Relaxed surfaces of Lu2HgO4 (C2/m)

Miller indices refer to the conventional cell with roughly a = 13.5 Å, b = 3.5 Å, c = 10.0 Å, beta = 123.4°. A slab's termination, or an adsorbate's site, needn't be the most stable one. Unless it was free, the lattice is the bulk crystal's, which may come from another functional.

A (001) slab (4 Hg, 8 Lu and 16 O atoms), relaxed in r2SCAN:
28
Lattice="3.5042 0 0 -1.7521 6.7159 0 0 0 31.0508" pbc="T T F"
O 1.752 5.458 7.714
Hg 0 0.643 8.323
Lu 0 4.654 8.936
O 0 2.388 9.31
O 1.752 4.247 10.162
O 0 6.457 10.398
Lu 1.752 2.18 10.963
Lu 1.752 5.789 11.672
O 0 1.443 12.169
O 1.752 3.672 12.64
O 0 5.643 13.18
Lu 0 3.506 13.864
Hg 1.752 0.649 14.171
O 1.752 2.414 15.088
O 0 4.301 15.962
Hg 0 6.067 16.88
Lu 1.752 3.21 17.187
O 1.752 1.073 17.871
O 0 3.044 18.411
O 1.752 5.273 18.882
Lu 0 0.927 19.379
Lu 0 4.536 20.087
O 1.752 0.259 20.653
O 0 2.468 20.889
O 1.752 4.328 21.741
Lu 1.752 2.062 22.115
Hg 1.752 6.073 22.728
O 0 1.258 23.337

A (100) slab (4 Hg, 8 Lu and 16 O atoms), relaxed in r2SCAN:
28
Lattice="3.5042 0 0 0 9.986 0 0 0 25.6981" pbc="T T F"
O 0 9.045 7.742
O 1.752 2.184 8.155
Hg 0 7.146 8.373
Lu 1.752 0.056 8.704
Lu 0 3.008 9.081
O 0 5.349 9.31
O 0 0.843 9.999
O 1.752 8.355 10.281
O 1.752 3.58 10.586
Lu 1.752 5.779 10.96
Lu 0 8.885 11.588
Hg 1.752 1.858 11.653
O 0 6.713 11.843
O 1.752 0.072 12.568
O 1.752 5.168 13.13
O 0 8.513 13.855
Hg 1.752 3.382 14.045
Lu 0 6.341 14.11
Lu 1.752 9.448 14.738
O 1.752 1.661 15.112
O 1.752 6.872 15.417
O 0 4.397 15.699
O 0 9.878 16.388
Lu 0 2.233 16.617
Lu 1.752 5.184 16.994
Hg 0 8.081 17.325
O 1.752 3.056 17.543
O 0 6.181 17.956

A (201) slab (6 Hg, 12 Lu and 24 O atoms), relaxed in r2SCAN with the first 20 atoms held:
42
Lattice="3.5042 0 0 1.7521 14.7776 0 0 0 27.7554" pbc="T T F"
O 3.504 5.92 11.415
Hg 3.504 3.932 11.55
O 3.504 1.95 11.818
O 3.504 14.678 12.142
Hg 3.504 12.696 12.41
O 3.504 10.708 12.545
Lu 1.752 6.658 12.747
O 1.752 8.803 13.188
Lu 1.752 1.742 13.424
O 1.752 4.335 13.571
O 3.504 6.753 14.185
Lu 3.504 9.345 14.332
O 3.504 2.284 14.568
Lu 3.504 4.429 15.008
O 1.752 0.38 15.21
Hg 3.504 13.169 15.345
O 3.504 11.187 15.613
O 1.752 9.137 15.937
Hg 1.752 7.155 16.205
O 1.752 5.167 16.34
Hg 1.752 9.634 7.669
O 1.752 11.652 7.757
O 1.752 7.679 8.136
Lu 3.504 12.191 9.013
O 3.504 14.35 9.369
Lu 3.504 7.601 9.613
O 3.504 9.913 9.861
O 1.752 12.385 10.513
Lu 1.752 14.745 10.557
O 1.752 7.889 10.837
Lu 1.752 9.995 11.294
Lu 3.504 1.092 16.462
O 3.504 3.199 16.918
Lu 1.752 11.12 17.198
O 1.752 13.48 17.242
O 1.752 1.175 17.894
Lu 1.752 3.486 18.143
O 3.504 11.515 18.387
Lu 3.504 13.674 18.742
O 3.504 3.409 19.619
O 1.752 14.214 19.998
Hg 3.504 1.453 20.086

A (111) slab (8 Hg, 16 Lu and 32 O atoms), relaxed in r2SCAN:
56
Lattice="6.9407 0 0 -2.5266 9.6184 0 0 0 25.9354" pbc="T T F"
O -0.185 4.834 7.548
Hg 5.062 3.747 7.599
O 3.32 2.758 7.848
O 0.623 8.431 7.87
O 3.604 5.895 8.205
Lu -0.757 6.866 8.406
Lu 1.853 4.409 8.485
Lu 2.682 0.735 8.656
Lu 2.636 7.773 8.854
O -2.116 8.551 9.013
O 1.088 2.418 9.229
Hg 6.303 1.433 9.271
O 1.127 6.282 9.338
O 4.644 0.367 9.499
Hg 4.104 5.292 10.647
O -1.158 6.387 10.591
O 2.281 0.451 10.732
O 2.357 4.284 10.732
O 2.863 7.667 11.063
Lu -1.753 8.531 11.23
Lu 0.894 6.052 11.441
Lu 1.612 2.34 11.585
Lu 1.743 9.507 11.745
O 6.594 0.73 11.947
O 0.129 4.104 12.229
O 0.25 7.972 12.21
Hg 5.327 3.121 12.272
O 3.675 2.019 12.415
O -2.042 8.076 13.52
O 1.383 2.123 13.725
O 1.504 5.991 13.706
Hg 3.247 6.974 13.663
O 1.98 9.366 13.989
Lu -0.109 0.589 14.191
Lu 0.021 7.756 14.351
Lu 0.739 4.044 14.495
Lu 3.386 1.565 14.705
O 5.711 2.428 14.873
O 1.879 0.026 15.203
O -0.724 5.811 15.204
O 2.791 3.709 15.344
Hg 4.47 4.803 15.289
O 6.457 0.11 16.436
O 0.506 3.814 16.597
O 0.545 7.677 16.707
Hg 2.271 8.662 16.665
O 3.75 1.545 16.923
Lu 5.938 2.322 17.082
Lu -1.049 9.36 17.279
Lu 2.39 3.23 17.529
Lu -0.219 5.686 17.45
O 4.97 4.2 17.73
O 1.011 1.665 18.066
O -1.686 7.337 18.088
Hg 3.512 6.348 18.336
O 1.818 5.261 18.387

A (001) slab (6 Hg, 12 Lu and 24 O atoms), relaxed in r2SCAN with the first 16 atoms held:
42
Lattice="3.5042 0 0 -1.7521 6.7159 0 0 0 39.4014" pbc="T T F"
O 1.752 2.421 15.08
O 0 4.295 15.971
Hg 0 6.082 16.87
Lu 1.752 3.216 17.178
O 1.752 1.082 17.882
O 0 3.017 18.428
O 1.752 5.272 18.764
Lu 0 0.938 19.398
Lu 0 4.538 20.004
O 1.752 0.204 20.637
O 0 2.459 20.973
O 1.752 4.394 21.52
Lu 1.752 2.26 22.223
Hg 1.752 6.11 22.531
O 0 1.181 23.431
O 1.752 3.055 24.321
O 1.752 5.458 7.71
Hg 0 0.642 8.322
Lu 0 4.654 8.932
O 0 2.388 9.307
O 1.752 4.249 10.158
O 0 6.458 10.395
Lu 1.752 2.182 10.961
Lu 1.752 5.79 11.668
O 0 1.444 12.166
O 1.752 3.675 12.636
O 0 5.645 13.179
Lu 0 3.511 13.862
Hg 1.752 0.652 14.168
Hg 1.752 4.824 25.233
Lu 0 1.965 25.54
O 1.752 6.547 26.223
O 1.752 1.801 26.765
O 0 4.032 27.236
Lu 0 6.402 27.733
Lu 1.752 3.294 28.44
O 1.752 5.734 29.007
O 1.752 1.227 29.243
O 0 3.088 30.094
Lu 0 0.822 30.469
Hg 0 4.834 31.079
O 1.752 0.018 31.691

A (100) slab (6 Hg, 12 Lu and 24 O atoms), relaxed in r2SCAN with the first 18 atoms held:
42
Lattice="3.5042 0 0 0 9.986 0 0 0 31.3142" pbc="T T F"
O 0 6.702 11.918
O 1.752 0.056 12.462
O 1.752 5.184 13.236
O 0 8.524 13.78
Hg 1.752 3.397 14.117
Lu 0 6.373 14.188
Lu 1.752 9.46 14.632
O 1.752 1.665 15.118
O 1.752 7.006 15.482
O 0 4.537 15.833
O 0 9.879 16.197
Lu 0 2.083 16.682
Lu 1.752 5.171 17.126
Hg 0 8.147 17.198
O 1.752 3.019 17.534
O 0 6.359 18.078
O 0 1.501 18.852
O 1.752 4.841 19.396
O 0 9.046 7.738
O 1.752 2.205 8.17
Hg 0 7.142 8.377
Lu 1.752 0.065 8.69
Lu 0 3.026 9.098
O 0 5.358 9.345
O 0 0.833 9.983
O 1.752 8.288 10.258
O 1.752 3.604 10.616
Lu 1.752 5.795 11.013
Lu 0 8.861 11.545
Hg 1.752 1.879 11.654
Hg 0 9.664 19.66
Lu 1.752 2.683 19.769
Lu 0 5.748 20.301
O 0 7.94 20.698
O 0 3.256 21.056
O 1.752 0.725 21.332
O 1.752 6.186 21.969
Lu 1.752 8.518 22.216
Lu 0 1.492 22.624
Hg 1.752 4.402 22.937
O 0 9.339 23.144
O 1.752 2.498 23.576
